Relaxed point defects in Ca3Ti2O7 (Cmc21)

Each is one defect in a periodic cell, named by the atoms that it adds and removes. Nearby atoms may have rearranged, and its site needn't be the most stable one. Unless it was free, the lattice is the bulk crystal's, which may come from another functional.

Rh in place of one Ti atom (Ca24O56RhTi15, charge +2, atomic moments summing to 2.8 μB), loosely relaxed in r2SCAN:
96
Lattice="0 0 10.9018 9.6924 2.7029 5.4509 0 10.8114 5.4509" pbc="T T T"
Rh 1.895 1.358 2.943
O 0.044 1.778 3.032
O 1.642 5.188 4.072
O 2.208 2.452 4.483
O 3.823 4.368 5.546
O 5.874 1.675 5.564
Ti 1.927 9.396 5.628
O 0.01 3.656 5.712
Ti 1.907 4.082 5.703
Ca 6.059 3.997 5.799
O 0.02 9.103 5.756
Ca 3.654 1.321 5.905
Ca 3.648 6.689 5.86
O 8.079 2.922 6.817
O 1.637 5.604 6.798
O 1.617 11.079 6.817
O 2.162 2.901 7.21
O 7.522 5.599 7.231
O 2.152 8.33 7.234
Ca 9.656 6.836 8.172
O 5.846 3.68 8.265
O 3.826 6.409 8.277
O 5.868 9.17 8.286
O 3.812 11.828 8.25
Ti 1.914 1.349 8.391
Ti 7.667 4.037 8.392
Ti 1.93 6.796 8.402
Ti 7.774 9.475 8.398
O 0.012 7.111 8.466
Ca 3.625 4.091 8.57
Ca 6.056 6.841 8.564
Ca 3.641 9.488 8.577
O 8.068 2.511 9.526
O 1.628 5.187 9.534
O 8.05 7.919 9.541
O 1.619 10.616 9.475
O 2.127 2.493 9.947
O 7.529 5.188 9.934
O 2.175 7.9 9.951
O 7.556 10.614 9.956
Ca 9.666 4.014 10.931
Ca 9.666 9.441 10.907
O 5.871 1.674 11.001
O 3.81 4.348 11.024
O 5.859 7.085 10.992
O 3.825 9.835 10.96
Ti 1.886 4.07 11.057
Ti 7.748 6.75 11.112
Ti 7.76 12.163 11.127
Ca 3.639 1.318 11.239
O 0.006 3.652 11.234
O 0.025 9.109 11.163
Ti 1.951 9.424 11.181
Ca 6.049 4.001 11.316
Ca 3.644 6.677 11.298
Ca 6.058 9.413 11.286
O 1.65 11.016 12.246
O 8.045 2.903 12.259
O 1.632 5.606 12.26
O 8.056 8.296 12.261
O 2.181 2.887 12.703
O 7.52 5.607 12.663
O 2.191 8.325 12.676
O 7.555 11.017 12.678
Ca 9.663 6.781 13.611
Ca 9.647 12.145 13.628
O 5.859 3.709 13.748
O 3.829 6.422 13.733
O 5.865 9.141 13.728
Ti 7.756 4.061 13.838
Ti 1.926 6.721 13.836
Ti 7.762 9.452 13.848
O 3.824 11.827 13.765
O 9.689 4.424 13.89
O 0.02 7.14 13.921
Ca 3.649 4.107 14.043
Ca 6.06 6.813 14.028
Ca 6.055 12.16 14.043
Ca 3.649 9.504 14.06
O 8.052 2.503 14.99
O 8.06 7.9 14.997
O 1.634 10.607 14.997
O 7.542 5.208 15.391
O 2.177 7.895 15.413
O 7.546 10.602 15.4
Ca 9.655 4.024 16.299
Ca 9.667 9.454 16.354
O 5.864 7.088 16.474
O 3.821 9.814 16.495
Ti 7.75 6.752 16.577
Ti 7.766 12.162 16.571
Ca 6.059 9.421 16.763
O 8.057 8.311 17.721
O 7.563 11.029 18.124
Ca 9.676 12.193 19.083
Ca 6.075 12.202 19.485

Mg in place of one Ti atom (Ca24MgO56Ti15, charge -2), loosely relaxed in r2SCAN:
96
Lattice="0 0 10.9018 9.6924 2.7029 5.4509 0 10.8114 5.4509" pbc="T T T"
Ca 0.036 4.081 2.699
Mg 1.911 1.365 2.935
O 1.629 5.192 4.08
O 2.152 2.523 4.566
Ca 0.039 1.327 5.397
Ca 0.019 6.704 5.423
O 5.865 1.704 5.548
O 3.842 4.412 5.582
Ti 1.939 4.008 5.651
Ti 1.931 9.488 5.69
Ca 3.636 1.266 5.781
Ca 6.059 4.006 5.898
Ca 3.624 6.712 5.865
O 8.068 2.909 6.793
O 1.614 5.641 6.807
O 1.614 10.978 6.761
O 7.479 5.626 7.216
O 2.183 8.323 7.225
O 2.146 2.932 7.257
Ca 0.024 9.517 8.138
Ca 0.017 4.086 8.158
O 5.839 3.706 8.272
O 3.829 6.413 8.276
O 5.855 9.077 8.27
O 3.933 11.824 8.312
Ti 1.952 1.352 8.395
Ti 7.808 4.076 8.402
Ti 1.927 6.744 8.389
Ti 7.756 9.456 8.396
O 0.003 1.752 8.486
O 9.615 4.475 8.478
Ca 3.633 4.105 8.58
Ca 6.043 6.786 8.615
Ca 3.628 9.588 8.563
O 8.061 2.481 9.527
O 1.615 5.196 9.506
O 8.059 7.882 9.519
O 1.593 10.544 9.576
O 7.501 10.591 9.945
O 2.208 2.468 9.961
O 7.473 5.199 9.964
O 2.141 7.868 9.966
Ca 0.03 1.324 10.897
Ca 0.014 6.708 10.873
O 5.85 1.702 11.003
O 3.845 4.442 10.957
O 5.854 7.112 11.022
O 3.828 9.761 11.009
Ti 7.77 6.746 11.128
Ti 1.898 9.467 11.07
Ti 7.773 12.155 11.125
Ti 1.964 4.031 11.159
O 9.673 6.375 11.207
O 9.679 11.737 11.174
Ca 6.051 4.005 11.321
Ca 3.626 6.739 11.319
Ca 6.052 9.411 11.32
Ca 3.625 1.307 11.455
O 8.07 2.916 12.248
O 1.621 5.632 12.231
O 8.056 8.335 12.242
O 1.616 11.02 12.252
O 2.183 2.979 12.655
O 7.524 5.628 12.687
O 2.166 8.302 12.698
O 7.496 11.03 12.675
Ca 0.021 9.471 13.609
O 5.873 3.731 13.722
O 3.835 6.372 13.72
O 5.851 9.105 13.72
O 3.834 11.809 13.662
Ti 1.943 6.768 13.845
Ti 7.767 9.47 13.846
Ti 7.785 4.059 13.852
O 9.672 9.877 13.916
Ca 6.049 6.792 14.043
Ca 3.625 9.509 14.022
Ca 6.045 12.232 14.04
Ca 3.636 4.033 14.07
O 1.631 10.585 14.948
O 8.083 2.494 14.976
O 8.059 7.9 14.963
O 7.513 5.186 15.409
O 2.177 7.883 15.394
O 7.494 10.599 15.4
O 5.851 7.109 16.427
O 3.839 9.809 16.432
O 9.681 6.368 16.627
Ti 7.769 6.746 16.574
Ti 7.763 12.156 16.572
O 9.665 11.734 16.682
Ca 6.051 9.407 16.766
O 8.062 8.317 17.688
O 7.495 11.008 18.124
O 9.677 9.833 19.374
Ca 6.074 12.226 19.493

Mg in place of one Ti atom (Ca24MgO56Ti15), loosely relaxed in r2SCAN:
96
Lattice="0 0 10.9018 9.6924 2.7029 5.4509 0 10.8114 5.4509" pbc="T T T"
Mg 1.832 1.309 2.81
O 3.644 1.865 3.743
O 1.625 5.063 4.042
O 3.769 4.325 5.484
O 5.884 1.722 5.719
O 0.042 3.616 5.709
Ti 1.899 9.474 5.695
Ti 1.868 4.234 5.752
Ca 6.031 4.055 5.932
Ca 3.635 6.772 5.862
Ca 3.682 1.294 5.982
O 1.557 10.989 6.701
O 1.588 5.672 6.774
O 8.104 2.935 6.851
O 2.189 2.845 7.088
O 7.543 5.636 7.246
O 2.141 8.336 7.251
Ca 9.649 6.837 8.137
O 3.915 11.69 8.098
O 3.807 6.418 8.238
Ca 0.005 9.498 8.179
O 5.856 3.785 8.311
O 5.82 9.046 8.295
Ti 1.9 1.351 8.39
Ti 7.856 4.101 8.425
Ti 7.678 9.475 8.405
Ti 1.918 6.791 8.476
Ca 3.61 4.095 8.591
O 9.675 4.556 8.648
Ca 6.032 6.731 8.625
Ca 3.612 9.441 8.646
O 1.616 5.209 9.486
O 8.053 2.509 9.566
O 8.026 7.911 9.56
O 1.631 10.583 9.572
O 2.141 2.542 9.874
O 7.483 5.215 9.999
O 2.182 7.892 9.982
O 7.458 10.624 9.962
O 5.821 1.692 10.949
Ca 9.62 9.483 10.87
Ca 9.59 3.981 10.973
O 3.826 4.458 10.976
Ti 7.762 6.76 11.131
O 5.864 7.102 11.07
Ti 1.865 9.526 11.093
O 3.826 9.781 11.07
Ca 3.572 1.277 11.185
Ti 1.936 4.048 11.169
O 9.656 11.763 11.17
Ti 7.775 12.181 11.161
Ca 6.024 3.993 11.27
Ca 3.631 6.758 11.372
Ca 6.055 9.409 11.353
O 1.625 5.631 12.248
O 8.008 2.889 12.289
O 8.092 8.315 12.279
O 1.613 11.018 12.261
O 2.185 2.934 12.611
O 7.576 5.641 12.706
O 2.101 8.314 12.72
O 7.562 11.025 12.707
O 5.856 3.777 13.688
Ca 9.648 6.772 13.682
O 5.866 9.126 13.737
O 3.813 6.482 13.757
Ti 1.889 6.816 13.839
O 3.829 11.827 13.799
Ti 7.729 4.083 13.852
Ca 3.634 4.167 13.942
O 9.682 4.43 13.9
Ti 7.764 9.477 13.866
Ca 6.047 6.811 14.031
Ca 3.624 9.5 14.01
O 9.69 9.867 13.962
Ca 6.069 12.278 13.988
O 1.627 10.589 14.942
O 8.025 2.518 15.019
O 8.035 7.905 14.993
O 7.517 5.188 15.424
O 2.082 7.831 15.437
O 7.519 10.592 15.434
Ca 9.674 4.044 16.309
O 5.847 7.074 16.448
Ca 9.671 9.438 16.376
O 3.812 9.745 16.421
O 9.674 6.399 16.609
Ti 7.759 6.762 16.582
Ti 7.697 12.147 16.587
O 9.659 11.773 16.686
Ca 6.028 9.4 16.759
O 8.026 8.331 17.71
O 7.425 11.03 18.16
Ca 9.654 12.176 19.09
O 9.64 9.808 19.379
Ca 6.03 12.298 19.596

Mg in place of one Ti atom (Ca24MgO56Ti15, charge -1, atomic moments summing to 0.9 μB), loosely relaxed in r2SCAN:
96
Lattice="0 0 10.9018 9.6924 2.7029 5.4509 0 10.8114 5.4509" pbc="T T T"
Ca 0.024 4.091 2.711
Mg 1.853 1.354 2.926
O 1.634 5.196 4.083
O 2.186 2.514 4.521
Ca 0.026 1.298 5.401
Ca 0.019 6.718 5.43
O 5.859 1.687 5.545
O 3.841 4.402 5.567
O 0 3.651 5.725
Ti 1.945 4.028 5.653
Ti 1.933 9.481 5.687
Ca 3.631 1.26 5.816
Ca 6.062 3.997 5.884
Ca 3.626 6.72 5.856
O 8.065 2.908 6.798
O 1.62 5.624 6.802
O 1.631 10.972 6.764
O 2.15 2.928 7.239
O 7.474 5.624 7.215
O 2.175 8.314 7.222
Ca 0.013 4.079 8.158
Ca 0.019 9.513 8.15
O 5.837 3.702 8.266
O 3.827 6.416 8.271
O 5.832 9.127 8.274
O 3.907 11.865 8.326
Ti 1.945 1.352 8.389
Ti 7.795 4.078 8.4
Ti 1.925 6.74 8.393
Ti 7.764 9.462 8.397
O 9.607 4.481 8.48
Ca 3.634 4.101 8.586
Ca 6.041 6.802 8.608
Ca 3.585 9.533 8.604
O 8.057 2.485 9.534
O 1.613 5.194 9.506
O 8.052 7.889 9.521
O 1.6 10.551 9.568
O 2.194 2.478 9.946
O 7.511 10.598 9.943
O 7.471 5.202 9.96
O 2.149 7.872 9.96
Ca 0.024 1.32 10.898
Ca 0.012 6.707 10.883
O 5.848 1.683 11.024
O 3.842 4.435 10.972
O 5.859 7.111 11.027
O 3.831 9.762 11.019
Ti 1.958 4.039 11.147
Ti 7.762 6.746 11.119
Ti 1.893 9.469 11.073
Ti 7.774 12.156 11.131
O 9.681 11.754 11.176
Ca 6.05 3.996 11.312
Ca 3.629 6.74 11.318
Ca 6.06 9.415 11.316
Ca 3.607 1.322 11.384
O 1.627 5.619 12.242
O 8.074 8.318 12.243
O 8.064 2.906 12.255
O 1.617 11.016 12.255
O 2.205 2.947 12.642
O 7.531 5.622 12.679
O 2.163 8.307 12.693
O 7.504 11.025 12.675
Ca 0.023 9.472 13.621
O 5.863 3.726 13.72
O 3.839 6.394 13.722
O 5.861 9.109 13.72
O 3.832 11.808 13.676
Ti 1.944 6.782 13.844
Ti 7.775 9.465 13.849
Ti 7.786 4.063 13.851
O 9.691 4.45 13.932
O 9.678 9.869 13.916
Ca 3.631 4.087 14.048
Ca 6.058 6.8 14.04
Ca 3.631 9.502 14.03
Ca 6.047 12.228 14.047
O 8.078 2.496 14.978
O 8.071 7.897 14.974
O 1.636 10.593 14.957
O 7.513 5.189 15.404
O 2.175 7.885 15.394
O 7.506 10.597 15.399
O 5.852 7.106 16.435
O 3.841 9.819 16.458
O 9.69 6.362 16.647
Ti 7.762 6.745 16.574
Ti 7.766 12.154 16.568
O 9.672 11.737 16.684
Ca 6.055 9.409 16.757
O 8.052 8.313 17.7
O 7.507 11.008 18.125
O 9.679 9.83 19.375
Ca 6.125 12.237 19.498

As in place of one O atom (AsCa24O55Ti16, charge -1), loosely relaxed in r2SCAN:
96
Lattice="0 0 10.9018 9.6924 2.7029 5.4509 0 10.8114 5.4509" pbc="T T T"
Ti 1.76 1.274 2.882
O 1.632 5.182 4.068
O 2.029 2.466 4.567
Ca 0.007 6.686 5.413
O 3.837 4.377 5.507
Ti 1.934 3.984 5.617
O 5.939 1.712 5.748
O 0.01 9.003 5.741
Ti 1.916 9.427 5.666
Ca 3.67 1.305 5.78
Ca 6.061 4.03 5.841
Ca 3.614 6.69 5.839
O 1.642 5.63 6.809
O 1.5 11.027 6.767
O 8.124 2.918 6.858
O 2.227 2.923 7.227
O 7.523 5.623 7.218
O 2.146 8.337 7.234
Ca 9.687 6.831 8.132
Ca 0.01 4.132 8.168
Ti 1.943 1.368 8.35
O 5.841 3.769 8.258
O 3.83 6.475 8.306
O 5.907 8.942 8.308
As 4.095 11.858 8.328
O 0.029 1.794 8.399
Ti 7.771 4.071 8.408
Ti 1.871 6.713 8.373
Ti 7.732 9.455 8.399
Ca 3.625 4.127 8.606
O 9.594 4.552 8.567
Ca 6.061 6.694 8.634
Ca 3.694 9.175 8.7
O 8.091 2.495 9.533
O 1.656 5.207 9.521
O 8.08 7.879 9.543
O 1.513 10.568 9.539
O 2.125 2.521 9.929
O 7.521 10.652 9.908
O 7.462 5.177 10.01
O 2.12 7.887 9.978
O 5.881 1.709 10.842
Ca 0.001 1.377 10.851
Ca 9.663 4.049 10.941
Ca 3.655 1.23 11.015
O 5.843 7.114 11.031
O 3.824 4.371 11.052
Ti 7.764 6.773 11.116
Ti 1.887 9.448 11.098
O 3.796 9.741 11.078
Ti 1.907 4.025 11.152
Ti 7.813 12.187 11.176
O 9.677 6.407 11.25
Ca 3.611 6.7 11.314
Ca 6.056 9.442 11.262
Ca 6.033 3.975 11.365
O 1.617 5.641 12.232
O 8.047 8.354 12.229
O 7.983 2.848 12.334
O 1.633 11.034 12.255
O 1.975 2.967 12.692
O 7.566 5.665 12.703
O 2.095 8.326 12.701
O 7.586 11.022 12.695
Ca 0.063 9.46 13.637
Ca 9.684 12.109 13.619
O 3.81 6.424 13.71
O 5.84 9.118 13.668
O 5.924 3.897 13.806
Ti 1.911 6.745 13.833
Ti 7.711 9.438 13.84
O 3.844 11.822 13.793
Ti 7.815 4.176 13.868
O 9.685 9.801 13.941
Ca 6.071 12.263 13.922
Ca 3.642 4.031 13.984
Ca 6.021 6.779 14.031
Ca 3.618 9.492 13.976
O 8.014 7.891 14.944
O 1.631 10.627 14.979
O 8.202 2.593 15.086
O 7.58 5.211 15.436
O 2.127 7.878 15.399
O 7.512 10.571 15.392
Ca 9.674 9.433 16.349
O 5.838 7.096 16.427
O 3.806 9.731 16.363
Ti 7.745 12.142 16.513
O 9.665 6.439 16.581
Ti 7.744 6.789 16.583
O 9.657 11.766 16.678
Ca 6.006 9.443 16.827
O 8.068 8.312 17.689
O 7.492 10.933 18.062
O 9.673 9.807 19.371
Ca 6.534 12.41 19.442

As in place of one O atom (AsCa24O55Ti16, charge +1), loosely relaxed in r2SCAN:
96
Lattice="0 0 10.9018 9.6924 2.7029 5.4509 0 10.8114 5.4509" pbc="T T T"
Ti 1.567 1.26 2.831
As 3.963 1.335 3.21
O 1.664 5.146 4.023
O 2.621 2.28 4.228
O 3.848 4.451 5.482
O 0.082 3.617 5.641
Ti 1.986 4.109 5.669
Ti 1.9 9.389 5.655
O 5.948 1.728 5.789
Ca 6.052 4.04 5.812
O 0.014 9.029 5.753
Ca 3.649 6.747 5.873
Ca 3.731 1.254 6.022
O 1.663 5.568 6.768
O 1.527 11.027 6.753
O 8.156 2.931 6.879
O 2.275 2.854 7.118
O 7.498 5.604 7.226
O 2.134 8.302 7.233
Ca 0 4.129 8.143
Ca 9.657 6.865 8.147
O 5.83 3.698 8.267
O 3.833 6.438 8.293
O 5.841 9.078 8.312
Ti 1.925 1.342 8.38
O 0.041 1.778 8.393
Ti 7.683 4.065 8.406
Ti 1.909 6.746 8.434
Ti 7.725 9.476 8.406
O 0.01 7.049 8.462
Ca 3.615 4.103 8.601
Ca 6.052 6.786 8.601
O 9.589 4.596 8.674
Ca 3.613 9.315 8.668
O 1.659 5.188 9.503
O 8.038 7.902 9.542
O 1.495 10.562 9.503
O 8.031 2.507 9.565
O 2.138 2.537 9.882
O 7.521 10.677 9.908
O 7.419 5.183 9.988
O 2.129 7.878 9.957
Ca 9.689 9.42 10.878
Ca 9.59 3.991 11.01
O 5.874 7.101 11.044
Ca 3.581 1.27 11.122
Ti 1.888 4.033 11.131
O 3.811 4.363 11.084
Ti 7.77 6.751 11.088
Ti 1.885 9.467 11.126
O 3.784 9.712 11.077
Ca 6.063 9.424 11.242
Ti 7.796 12.201 11.188
Ca 6.025 3.942 11.335
Ca 3.636 6.715 11.295
O 1.627 5.641 12.231
O 8.097 8.308 12.224
O 1.622 11.016 12.244
O 7.982 2.833 12.346
O 1.946 2.905 12.628
O 7.65 5.662 12.677
O 2.055 8.345 12.703
O 7.597 11.004 12.686
Ca 0.039 9.45 13.645
O 3.811 6.517 13.68
O 5.859 9.116 13.659
Ca 9.63 12.053 13.655
O 5.925 3.946 13.762
Ti 1.899 6.753 13.808
Ti 7.729 9.41 13.816
O 3.836 11.772 13.824
Ca 3.626 4.174 13.886
Ti 7.804 4.168 13.858
Ca 6.042 6.769 13.995
Ca 3.632 9.433 14.022
Ca 6.066 12.18 13.995
O 8.016 7.892 14.955
O 1.631 10.614 14.98
O 8.157 2.589 15.074
O 7.59 5.211 15.428
O 2.139 7.877 15.409
O 7.534 10.584 15.366
Ca 9.668 4.079 16.278
Ca 9.651 9.415 16.348
O 5.846 7.1 16.417
O 5.839 12.436 16.435
O 3.807 9.767 16.482
Ti 7.754 12.123 16.521
O 9.656 6.452 16.587
Ti 7.738 6.782 16.576
O 9.654 11.766 16.646
Ca 6.036 9.431 16.775
O 8.033 8.302 17.717
O 7.527 10.932 18.066
O 9.67 9.797 19.393
Ca 6.511 12.403 19.402

As in place of one O atom (AsCa24O55Ti16, charge +3), loosely relaxed in r2SCAN:
96
Lattice="0 0 10.9018 9.6924 2.7029 5.4509 0 10.8114 5.4509" pbc="T T T"
Ti 1.592 1.288 2.794
O 1.703 5.152 4.119
O 2.627 2.092 4.322
O 3.813 4.267 5.65
O 0.042 3.604 5.681
Ti 1.865 4.157 5.746
Ti 1.858 9.386 5.65
Ca 6.085 4.038 5.833
Ca 3.635 6.665 5.803
O 5.952 1.694 6.021
Ca 3.758 1.654 6.308
O 1.585 5.593 6.838
O 1.531 11.007 6.758
O 8.162 2.912 6.902
O 7.481 5.563 7.203
O 1.95 8.238 7.176
O 2.118 2.915 7.266
O 3.82 6.526 8.222
Ca 9.669 6.934 8.206
O 5.886 9.131 8.243
O 5.846 3.7 8.31
Ca 3.65 9.094 8.323
Ti 1.859 1.35 8.425
Ti 7.687 4.083 8.399
Ti 7.755 9.484 8.396
Ti 1.86 6.746 8.474
Ca 3.624 4.162 8.592
O 9.635 4.633 8.619
Ca 6.072 6.813 8.552
O 0.012 7.094 8.625
As 3.933 11.724 9.173
O 1.359 10.573 9.478
O 8.027 2.527 9.596
O 1.666 5.203 9.573
O 8.062 7.963 9.587
O 2.03 2.497 9.949
O 2.306 7.97 9.932
O 7.467 10.714 9.864
O 7.427 5.243 9.957
O 3.868 10.378 10.427
Ca 9.674 9.458 10.884
Ca 9.615 3.994 10.999
O 3.829 4.339 10.975
O 5.853 7.202 11.026
Ti 1.815 9.531 11.003
Ca 3.586 1.238 11.07
Ti 7.719 6.779 11.099
O 9.673 11.783 11.084
Ti 7.759 12.21 11.132
Ti 1.928 3.995 11.157
O 0.054 9.073 11.223
Ca 6.039 9.526 11.233
O 0.011 3.671 11.269
Ca 6.032 3.95 11.278
Ca 3.645 6.641 11.3
O 8.022 2.818 12.341
O 1.678 5.563 12.3
O 8.121 8.271 12.297
O 1.765 11.004 12.255
O 2.33 8.325 12.595
O 7.684 10.934 12.639
O 2.303 2.77 12.666
O 7.539 5.619 12.653
Ca 9.6 12.079 13.579
O 5.854 3.771 13.722
Ca 9.668 6.77 13.662
O 5.853 9.18 13.675
Ca 0.024 9.477 13.668
Ti 7.723 4.141 13.828
O 9.675 4.377 13.841
O 3.858 6.412 13.776
Ti 1.982 6.815 13.783
Ti 7.758 9.431 13.816
O 0.051 7.103 13.905
Ca 6.12 12.17 13.94
Ca 6.055 6.841 14.011
O 3.845 11.866 13.987
Ca 3.634 4.128 14.051
Ca 3.633 9.512 14.126
O 8.028 7.909 15.025
O 1.643 10.601 14.998
O 8.003 2.575 15.065
O 7.513 10.641 15.349
O 7.577 5.224 15.38
O 2.177 7.906 15.364
Ca 9.615 4.042 16.285
O 5.855 7.062 16.459
Ca 9.649 9.401 16.454
Ti 7.747 12.136 16.506
Ti 7.754 6.764 16.584
O 3.8 9.712 16.62
O 5.858 12.407 16.641
Ca 6.076 9.404 16.737
O 8.046 8.252 17.761
O 7.682 10.903 18.024
Ca 6.442 12.344 19.193

As in place of one O atom (AsCa24O55Ti16, atomic moments summing to 0.6 μB), loosely relaxed in r2SCAN:
96
Lattice="0 0 10.9018 9.6924 2.7029 5.4509 0 10.8114 5.4509" pbc="T T T"
Ti 1.656 1.287 2.879
O 1.643 5.189 4.061
O 2.214 2.462 4.479
Ca 0.012 6.693 5.421
O 3.845 4.417 5.517
Ti 1.963 3.982 5.606
O 5.935 1.718 5.733
O 0.019 3.664 5.736
Ti 1.922 9.409 5.667
Ca 6.06 4.033 5.818
O 0.018 9.026 5.751
Ca 3.68 1.274 5.877
Ca 3.622 6.699 5.851
O 1.654 5.601 6.804
O 1.523 11.044 6.791
O 8.134 2.919 6.873
O 2.241 2.896 7.191
O 7.517 5.609 7.22
O 2.137 8.326 7.233
Ca 0.008 4.129 8.141
Ca 9.678 6.854 8.138
O 5.837 3.741 8.26
O 3.828 6.485 8.324
O 5.886 8.989 8.305
Ti 1.931 1.359 8.358
O 0.031 1.787 8.394
Ti 7.721 4.068 8.409
Ti 1.867 6.703 8.372
Ti 7.734 9.465 8.397
As 4.075 11.874 8.375
Ca 3.616 4.127 8.592
O 9.591 4.578 8.614
Ca 6.062 6.73 8.614
Ca 3.671 9.153 8.708
O 8.074 2.502 9.545
O 1.649 5.205 9.519
O 8.064 7.888 9.542
O 1.487 10.586 9.544
O 2.12 2.539 9.907
O 7.53 10.665 9.905
O 7.439 5.179 10
O 2.1 7.887 9.974
O 5.866 1.684 10.886
Ca 3.626 1.265 11.018
Ca 9.642 4.015 10.969
O 5.855 7.112 11.032
Ti 1.899 4.029 11.143
O 3.817 4.366 11.06
Ti 7.763 6.765 11.1
Ti 1.88 9.441 11.106
O 3.79 9.728 11.072
Ca 6.062 9.436 11.249
Ti 7.81 12.192 11.178
Ca 3.617 6.705 11.295
Ca 6.028 3.968 11.361
O 1.619 5.646 12.234
O 8.068 8.33 12.228
O 7.982 2.845 12.341
O 1.633 11.024 12.264
O 1.972 2.95 12.675
O 7.585 5.66 12.692
O 2.086 8.336 12.705
O 7.584 11.011 12.683
Ca 0.068 9.46 13.649
Ca 9.667 12.087 13.635
O 3.81 6.446 13.697
O 5.846 9.116 13.667
O 5.917 3.895 13.81
Ti 1.91 6.747 13.82
Ti 7.717 9.426 13.828
O 3.842 11.812 13.797
Ti 7.812 4.179 13.863
O 9.684 9.785 13.924
Ca 6.071 12.229 13.946
Ca 3.628 4.08 13.957
Ca 6.025 6.777 14.022
Ca 3.624 9.478 13.993
O 8.016 7.893 14.952
O 1.639 10.637 14.998
O 8.196 2.597 15.089
O 7.588 5.214 15.43
O 2.146 7.899 15.402
O 7.523 10.581 15.374
Ca 9.687 4.078 16.296
Ca 9.668 9.429 16.342
O 5.842 7.092 16.429
O 3.816 9.771 16.431
Ti 7.747 12.137 16.515
O 9.663 6.439 16.592
Ti 7.748 6.784 16.58
O 9.653 11.769 16.684
Ca 6.03 9.426 16.793
O 8.061 8.306 17.701
O 7.497 10.928 18.056
O 9.674 9.809 19.382
Ca 6.56 12.413 19.427

As in place of one O atom (AsCa24O55Ti16, charge +2, atomic moments summing to 0.6 μB), loosely relaxed in r2SCAN:
96
Lattice="0 0 10.9018 9.6924 2.7029 5.4509 0 10.8114 5.4509" pbc="T T T"
Ti 1.533 1.243 2.799
As 3.938 1.327 3.246
O 1.669 5.15 4.038
O 2.664 2.216 4.227
O 3.835 4.436 5.492
O 0.077 3.614 5.648
Ti 1.962 4.135 5.698
Ti 1.872 9.376 5.658
O 5.935 1.709 5.753
Ca 6.048 4.032 5.796
Ca 3.649 6.754 5.87
Ca 3.747 1.303 6.116
O 1.5 11.026 6.728
O 1.647 5.574 6.79
O 8.136 2.919 6.879
O 2.26 2.861 7.132
O 7.474 5.589 7.215
O 2.082 8.291 7.228
Ca 9.656 6.883 8.165
O 5.817 3.679 8.263
O 3.825 6.477 8.288
O 5.847 9.118 8.296
Ti 1.896 1.344 8.386
O 0.023 1.764 8.381
Ti 7.655 4.072 8.396
Ti 7.733 9.478 8.404
Ti 1.889 6.744 8.451
O 0.003 7.052 8.49
Ca 3.612 4.122 8.602
O 9.59 4.609 8.642
Ca 6.053 6.805 8.584
Ca 3.613 9.253 8.598
O 1.648 5.189 9.528
O 8.044 7.916 9.548
O 1.51 10.57 9.455
O 8.011 2.52 9.574
O 2.108 2.54 9.882
O 7.528 10.674 9.899
O 7.414 5.195 9.972
O 2.147 7.889 9.958
Ca 9.675 9.421 10.876
Ca 3.565 1.226 11.05
Ca 9.582 3.992 11.006
O 3.821 4.375 11.045
O 5.872 7.128 11.031
O 3.803 9.826 10.959
Ti 1.905 4.019 11.137
Ti 7.752 6.755 11.085
Ti 1.915 9.488 11.106
Ca 6.062 9.447 11.245
O 9.69 11.729 11.192
Ti 7.789 12.201 11.18
Ca 6.026 3.931 11.317
Ca 3.641 6.703 11.296
O 8.095 8.295 12.244
O 1.643 11.025 12.24
O 7.988 2.829 12.347
O 1.65 5.614 12.257
O 2.121 2.848 12.645
O 7.61 5.641 12.664
O 2.111 8.351 12.667
O 7.589 10.993 12.679
Ca 9.68 6.824 13.602
Ca 0.05 9.459 13.628
O 3.823 6.531 13.703
O 5.858 9.128 13.681
Ca 9.609 12.046 13.662
O 5.897 3.873 13.759
Ti 7.784 4.163 13.846
Ti 1.901 6.766 13.807
Ti 7.733 9.413 13.82
Ca 3.635 4.241 13.923
O -0.001 7.097 13.92
O 3.833 11.782 13.878
Ca 6.053 6.798 14.004
Ca 6.074 12.169 14.016
Ca 3.634 9.429 14.064
O 8.035 7.892 14.979
O 1.631 10.614 14.981
O 8.147 2.584 15.069
O 7.584 5.218 15.408
O 2.128 7.88 15.4
O 7.538 10.6 15.362
Ca 9.637 4.064 16.266
O 5.855 7.101 16.432
Ca 9.658 9.432 16.382
O 3.796 9.732 16.516
Ti 7.77 12.125 16.521
O 5.83 12.409 16.506
Ti 7.741 6.78 16.582
O 9.682 11.804 16.617
O 9.684 6.404 16.668
Ca 6.045 9.44 16.769
O 8.038 8.287 17.73
O 7.59 10.923 18.053
Ca 6.538 12.379 19.369
